Relaxed structures from a DFT study of a stack of amorphous HfO2 on amorphous InGaZnO4

They can include metastable forms and reference structures, such as a clean host or a free molecule. Learned potentials proposed many of the starting structures, and made any amorphous part.

A periodic cell (Ga20Hf40In20O160Zn20), relaxed in r2SCAN:
260
Lattice="11 0 0 0 11 0 0 0 26.3517" pbc="T T T"
O 7.874 1.049 0.057
O 6.053 8.401 0.109
In 1.724 9.319 0.234
O 4.381 5.712 0.437
O 5.181 0.091 0.465
Ga 0.876 4.344 0.716
O 3.438 8.27 0.669
In 9.532 2.17 0.887
O 10.385 5.607 0.893
Zn 5.234 2.03 0.993
O 0.208 7.972 1.121
O 7.629 9.785 1.534
Zn 6.979 7.505 1.598
O 7.183 5.433 1.691
In 4.841 9.572 1.819
O 0.744 10.304 1.849
In 1.883 1.049 1.905
In 9.697 9.569 1.859
O 0.755 2.85 1.985
O 1.846 5.371 1.99
Zn 7.266 0.606 2.063
O 3.659 2.16 2.197
Ga 8.997 5.521 2.236
In 3.641 6.605 2.207
O 8.786 7.465 2.31
O 6.623 2.433 2.351
Ga 0.652 6.775 2.471
O 9.255 0.872 2.648
O 9.226 3.673 2.643
O 5.36 7.755 2.79
O 3.202 10.452 2.832
Zn 2.952 3.78 2.902
Zn 6.189 4.219 2.9
O 1.985 7.834 3.13
O 5.846 10.869 3.396
O 4.507 4.89 3.47
O 10.461 5.941 3.646
Ga 1.614 9.623 3.577
Zn 4.229 0.944 3.714
Zn 8.143 2.458 3.841
In 0.103 3.854 3.791
O 10.33 9.305 3.927
O 1.225 0.63 4.096
O 7.663 6 4.534
In 9.123 7.615 4.521
In 10.191 0.392 4.595
O 1.994 4.003 4.59
In 5.787 7.196 4.762
Ga 6.835 10.392 4.843
O 6.772 3.279 5.027
O 3.67 6.826 4.956
O 7.291 8.664 4.991
O 8.167 0.69 5.229
O 10.196 2.649 5.199
O 3.738 1.741 5.393
O 2.062 9.443 5.438
In 3.645 4.812 5.56
Ga 7.264 4.818 5.89
In 2.019 0.636 6.092
Zn 5.429 2.171 6.064
Ga 2.994 8.019 6.131
O 5.968 0.098 6.328
O 5.638 5.607 6.324
O 9.916 7.533 6.477
O 10.959 10.758 6.499
O 4.755 8.475 6.717
Zn 0.386 8.816 6.773
Ga 10.63 3.071 6.944
Ga 7.733 0.988 7.085
O 0.072 4.783 7.43
O 8.338 4.903 7.391
O 1.818 7.448 7.409
Ga 4.872 10.149 7.473
O 0.996 1.94 7.609
O 3.274 4.502 7.584
Ga 9.758 6.113 7.588
O 6.461 2.26 7.702
Zn 5.553 6.967 7.733
O 3.136 10.733 7.708
O 9.189 2.179 7.765
Zn 1.739 5.624 8.099
O 8.453 10.604 8.069
In 10.394 0.407 8.445
O 7.196 7.274 8.688
O 0.586 9.55 8.838
In 7.795 3.476 8.924
O 5.742 10.418 9.046
Zn 2.019 2.286 9.168
Ga 4.196 4.536 9.266
O 4.506 6.444 9.261
O 10.253 6.689 9.33
In 7.555 9.197 9.26
Ga 2.37 10.004 9.256
Zn 5.496 1.396 9.44
O 3.93 2.678 9.553
O 6.094 4.479 10.01
O 3.636 8.908 9.997
O 2.392 5.4 10.111
Ga 10.891 8.347 10.076
O 2.146 0.474 10.288
O 7.171 1.964 10.277
O 10.088 0.94 10.413
Ga 3.147 7.144 10.541
O 9.024 3.974 10.579
In 6.325 6.596 10.557
O 9.265 9.046 10.606
Ga 9.629 5.699 10.778
O 1.337 2.762 10.95
O 1.387 7.908 11.073
O 6.479 8.774 11.089
Ga 4.912 9.844 11.101
O 5.056 0.671 11.309
In 8.304 0.648 11.361
Zn 0.643 0.613 11.563
In 3.385 1.839 11.576
Ga 1.7 4.416 11.642
O 8.178 6.437 11.619
Zn 6.75 3.335 11.702
O 10.996 5.222 11.907
O 4.538 6.747 11.879
O 3.49 3.919 12.142
In 9.862 3.229 12.438
In 8.573 8.445 12.553
O 0.275 9.949 12.56
O 4.22 9.413 12.78
O 7.926 2.167 12.885
Ga 4.459 5.228 12.888
Ga 1.051 8.326 12.962
O 8.06 10.5 13.025
O 6.183 4.527 13.139
O 10.774 1.556 13.196
O 2.639 1.011 13.327
O 2.007 6.691 13.443
O 10.383 7.486 13.362
Zn 5.508 8.249 13.48
O 1.17 3.916 13.588
Zn 7.757 5.784 13.707
O 7.206 7.616 13.84
O 9.384 4.598 13.98
Zn 10.274 10.716 13.955
Hf 0.217 5.723 14.127
Zn 3.277 10.319 14.155
Hf 1.427 2.122 14.464
Hf 7.42 0.968 14.621
O 4.254 5.516 14.716
O 1.844 8.856 14.736
O 5.653 2.257 15.06
Hf 2.983 7.135 15.265
O 4.705 8.215 15.317
Hf 5.667 4.234 15.396
O 8.97 10.881 15.386
O 0.67 0.316 15.516
O 8.428 2.355 15.718
O 7.342 5.198 15.67
O 6.091 10.83 15.72
O 2.877 2.619 15.842
O 1.641 5.656 15.826
O 0.087 2.795 15.926
O 10.192 6.015 15.91
O 3.352 10.731 16.058
Hf 9.186 4.265 16.193
Hf 4.522 1.265 16.518
Hf 10.001 1.157 16.573
Hf 1.304 9.735 16.713
Hf 5.835 9.039 16.769
O 7.513 8.051 16.921
O 2.398 7.853 17.134
O 10.801 8.26 17.128
O 5.377 4.271 17.33
Hf 0.595 6.411 17.444
Hf 1.762 3.352 17.476
O 10.881 4.338 17.65
O 10.477 10.603 17.822
O 5.085 7.401 17.904
O 5.847 1.465 18.033
O 8.304 4.615 17.959
Hf 6.742 6.106 18.144
Hf 9.036 8.754 18.134
O 9.328 1.984 18.299
O 3.466 2.277 18.26
O 2.249 10.262 18.348
O 5.101 9.916 18.521
O 2.11 5.143 18.551
O 7.956 10.403 18.557
O 1.022 1.977 18.651
Hf 3.542 8.495 19.006
Hf 5.212 3.211 19.148
O 8.113 7.181 19.193
Hf 9.823 3.785 19.304
O 10.585 6.124 19.317
Hf 9.662 0.425 19.64
Hf 6.305 0.246 19.744
Hf 2.553 0.84 19.677
O 5.837 5.287 19.693
O 1.661 7.769 19.683
O 9.975 8.924 19.973
O 6.838 2.498 20.159
O 4.553 1.268 20.369
Hf 1.384 5.764 20.372
O 8.631 4.781 20.543
O 0.505 0.167 20.608
O 2.99 9.921 20.611
O 0.425 4.03 20.719
O 4.261 7.59 20.652
O 9.682 2.207 20.763
O 4.159 3.826 20.785
O 8.104 0.167 20.922
Hf 9.257 6.696 20.909
Hf 0.791 9.12 21.035
O 2.265 1.992 21.379
O 5.979 9.919 21.44
Hf 4.674 5.715 21.584
Hf 7.531 3.533 21.731
O 0.162 7.021 21.749
Hf 0.375 2.236 21.87
O 7.896 7.826 21.854
O 2.549 5.928 21.985
Hf 4.178 9.219 22.249
Hf 4.119 2.328 22.316
O 6.514 5.199 22.28
Hf 7.894 9.775 22.392
O 2.076 8.684 22.601
O 10.066 9.548 22.567
O 4.023 0.218 22.836
O 6.154 2.413 22.871
O 8.961 5.651 22.866
O 5.087 7.381 23.087
O 4.15 4.284 23.208
O 8.703 2.9 23.26
O 0.605 0.812 23.448
Hf 1.529 6.958 23.45
O 0.399 3.396 23.517
Hf 7.248 6.72 23.558
O 8.509 0.116 24.009
O 7.254 8.758 24.116
O 3.255 2.115 24.29
Hf 9.686 4.421 24.346
Hf 10.393 10.416 24.369
O 3.958 9.261 24.508
O 6.115 0.301 24.563
Hf 7.302 1.991 24.577
O 0.094 6.019 24.604
O 2.952 6.334 24.701
Hf 4.117 0.237 24.864
O 5.891 5.833 24.883
O 0.608 8.628 24.883
Hf 1.196 2.063 24.999
Hf 4.002 4.347 25.174
O 8.484 6.343 25.268
Hf 4.58 7.415 25.315
O 8.239 3.598 25.62
O 5.567 3.06 25.722
Hf 7.266 10.021 25.788
O 10.785 0.811 25.916
O 10.744 3.35 25.923
Hf 10.151 7.274 25.867
O 9.296 9.252 25.905
O 2.261 3.686 26.009
O 2.375 0.385 26.11
Zn 6.858 4.833 26.242

A periodic cell (Ga20Hf40In20O160Zn20), relaxed in HSE06:
260
Lattice="11 0 0 0 11 0 0 0 26.3517" pbc="T T T"
O 7.899 1.076 0.059
O 6.056 8.42 0.111
In 1.717 9.327 0.243
O 4.362 5.735 0.429
O 5.188 0.099 0.48
Ga 0.863 4.334 0.717
O 3.431 8.289 0.662
In 9.571 2.129 0.908
O 10.393 5.612 0.878
Zn 5.227 2.036 1.008
O 0.191 7.978 1.124
O 7.67 9.795 1.513
Zn 6.968 7.481 1.584
O 7.186 5.416 1.68
In 4.843 9.569 1.809
In 1.886 1.039 1.914
In 9.702 9.532 1.87
O 0.742 10.298 1.859
O 0.757 2.837 1.986
O 1.842 5.368 1.98
Zn 7.27 0.603 2.06
O 3.642 2.153 2.209
Ga 9.001 5.511 2.213
In 3.631 6.612 2.191
O 8.772 7.445 2.314
O 6.602 2.42 2.384
Ga 0.646 6.767 2.46
O 9.238 3.672 2.63
O 9.251 0.89 2.674
O 5.348 7.751 2.775
O 3.207 10.443 2.82
Zn 2.954 3.786 2.901
Zn 6.195 4.221 2.916
O 1.981 7.827 3.109
O 5.857 10.841 3.394
O 4.502 4.902 3.468
O 10.461 5.928 3.629
Ga 1.639 9.617 3.569
Zn 4.241 0.929 3.708
Zn 8.155 2.454 3.84
In 0.101 3.849 3.788
O 10.284 9.291 3.928
O 1.219 0.602 4.1
O 7.649 5.985 4.537
In 9.101 7.594 4.517
In 10.191 0.366 4.597
O 1.99 4.015 4.583
In 5.781 7.179 4.739
Ga 6.839 10.373 4.847
O 6.783 3.27 5.041
O 3.674 6.845 4.953
O 7.271 8.64 4.983
O 8.176 0.656 5.244
O 10.209 2.64 5.191
O 3.744 1.69 5.402
O 2.058 9.431 5.425
In 3.622 4.848 5.548
Ga 7.25 4.815 5.899
In 2.017 0.611 6.088
Zn 5.437 2.151 6.065
Ga 2.996 8.026 6.135
O 5.975 0.079 6.33
O 5.628 5.615 6.308
O 9.906 7.492 6.461
O 10.957 10.736 6.498
O 4.742 8.475 6.728
Zn 0.372 8.787 6.76
Ga 10.633 3.042 6.94
Ga 7.735 0.965 7.091
O 0.062 4.755 7.431
O 8.32 4.89 7.403
O 1.807 7.426 7.38
Ga 4.869 10.145 7.474
O 0.996 1.913 7.597
O 3.284 4.512 7.564
Ga 9.754 6.084 7.585
O 6.472 2.236 7.708
Zn 5.542 6.966 7.729
O 3.126 10.705 7.702
O 9.192 2.162 7.766
Zn 1.734 5.608 8.09
O 8.448 10.587 8.082
In 10.387 0.376 8.434
O 7.17 7.287 8.698
O 0.583 9.526 8.837
In 7.795 3.452 8.927
O 5.738 10.409 9.041
Zn 2.025 2.258 9.158
Ga 4.195 4.535 9.254
O 4.497 6.434 9.261
O 10.233 6.659 9.33
In 7.544 9.195 9.274
Ga 2.361 9.993 9.255
Zn 5.497 1.388 9.451
O 3.929 2.685 9.546
O 6.098 4.482 9.996
O 3.618 8.902 10.014
O 2.386 5.395 10.107
Ga 10.885 8.318 10.064
O 2.143 0.467 10.275
O 7.169 1.959 10.291
O 10.085 0.901 10.393
Ga 3.143 7.132 10.544
O 8.993 3.959 10.613
In 6.313 6.598 10.55
O 9.262 9.009 10.598
Ga 9.606 5.685 10.785
O 1.35 2.752 10.941
O 1.376 7.892 11.067
O 6.467 8.773 11.087
Ga 4.9 9.837 11.108
O 5.02 0.665 11.296
In 8.325 0.683 11.376
Zn 0.639 0.616 11.553
In 3.373 1.846 11.567
Ga 1.691 4.406 11.629
O 8.158 6.431 11.613
Zn 6.773 3.366 11.696
O 10.985 5.206 11.901
O 4.531 6.731 11.868
O 3.475 3.918 12.151
In 9.856 3.248 12.479
In 8.575 8.449 12.538
O 0.287 9.954 12.564
O 4.232 9.419 12.793
O 7.93 2.178 12.896
Ga 4.449 5.225 12.889
Ga 1.041 8.326 12.953
O 8.079 10.511 13.01
O 6.171 4.532 13.149
O 10.774 1.572 13.188
O 2.637 1.029 13.319
O 10.378 7.487 13.348
O 1.999 6.706 13.447
Zn 5.526 8.277 13.507
O 1.156 3.922 13.59
Zn 7.744 5.802 13.714
O 7.227 7.641 13.834
O 9.383 4.617 13.989
Zn 10.282 10.73 13.953
Hf 0.22 5.734 14.124
Zn 3.26 10.333 14.146
Hf 1.429 2.129 14.465
Hf 7.424 0.978 14.63
O 4.251 5.526 14.714
O 1.841 8.863 14.739
O 5.657 2.268 15.085
Hf 2.982 7.152 15.264
O 4.713 8.215 15.336
Hf 5.661 4.247 15.405
O 8.968 10.898 15.382
O 0.668 0.323 15.511
O 8.44 2.365 15.717
O 7.34 5.197 15.666
O 6.092 10.838 15.725
O 2.876 2.623 15.846
O 1.642 5.679 15.82
O 0.101 2.796 15.936
O 10.2 6.018 15.909
O 3.347 10.747 16.055
Hf 9.182 4.279 16.194
Hf 4.524 1.267 16.529
Hf 10.004 1.163 16.571
Hf 1.313 9.743 16.715
Hf 5.843 9.044 16.784
O 7.516 8.049 16.94
O 2.402 7.865 17.135
O 10.807 8.264 17.133
O 5.389 4.294 17.341
Hf 0.596 6.414 17.439
Hf 1.762 3.353 17.48
O 10.88 4.343 17.652
O 10.485 10.608 17.809
O 5.098 7.418 17.922
O 5.85 1.477 18.044
O 8.308 4.625 17.959
Hf 9.045 8.757 18.139
Hf 6.746 6.114 18.165
O 9.335 1.976 18.298
O 3.473 2.287 18.259
O 2.259 10.268 18.352
O 2.099 5.152 18.547
O 5.102 9.931 18.519
O 7.96 10.402 18.556
O 1.035 1.986 18.661
Hf 3.545 8.508 19.017
Hf 5.218 3.217 19.155
O 8.128 7.191 19.209
Hf 9.828 3.767 19.3
O 10.589 6.143 19.32
Hf 9.678 0.406 19.642
Hf 6.314 0.257 19.746
Hf 2.56 0.846 19.683
O 5.84 5.294 19.706
O 1.67 7.777 19.691
O 9.988 8.992 19.965
O 6.837 2.509 20.176
O 4.557 1.277 20.371
Hf 1.376 5.772 20.367
O 8.637 4.767 20.535
O 0.531 0.176 20.612
O 2.999 9.927 20.615
O 9.714 2.189 20.746
O 0.417 4.039 20.721
O 4.261 7.601 20.662
O 4.174 3.831 20.795
O 8.109 0.169 20.917
Hf 9.257 6.673 20.915
Hf 0.802 9.129 21.035
O 2.275 2.003 21.385
O 5.991 9.924 21.441
Hf 4.668 5.724 21.595
Hf 7.52 3.558 21.743
O 0.16 7.032 21.743
Hf 0.385 2.238 21.869
O 7.924 7.827 21.868
O 2.542 5.931 21.979
Hf 4.125 2.334 22.322
O 6.506 5.22 22.288
Hf 4.189 9.228 22.252
Hf 7.905 9.778 22.387
O 2.082 8.689 22.599
O 10.075 9.559 22.571
O 4.042 0.23 22.845
O 6.161 2.435 22.89
O 8.945 5.63 22.855
O 5.088 7.393 23.089
O 8.719 2.89 23.232
O 4.144 4.288 23.212
Hf 1.535 6.964 23.441
O 0.604 0.82 23.453
O 0.401 3.391 23.524
Hf 7.246 6.733 23.563
O 8.512 0.119 24.013
O 7.248 8.775 24.109
O 3.253 2.114 24.298
Hf 9.689 4.419 24.331
Hf 10.4 10.417 24.37
O 3.971 9.274 24.5
O 6.122 0.323 24.587
Hf 7.329 1.993 24.566
O 0.095 6.025 24.583
O 2.956 6.35 24.692
Hf 4.126 0.244 24.872
O 5.889 5.86 24.892
O 0.621 8.636 24.892
Hf 1.198 2.065 24.998
Hf 3.985 4.366 25.174
O 8.497 6.373 25.247
Hf 4.579 7.433 25.315
O 8.213 3.629 25.555
O 5.542 3.095 25.755
Hf 7.284 10.031 25.783
O 10.803 0.8 25.921
O 10.722 3.335 25.932
Hf 10.161 7.279 25.851
O 9.307 9.249 25.882
O 2.242 3.698 25.997
O 2.381 0.379 26.122
Zn 6.823 4.805 26.239
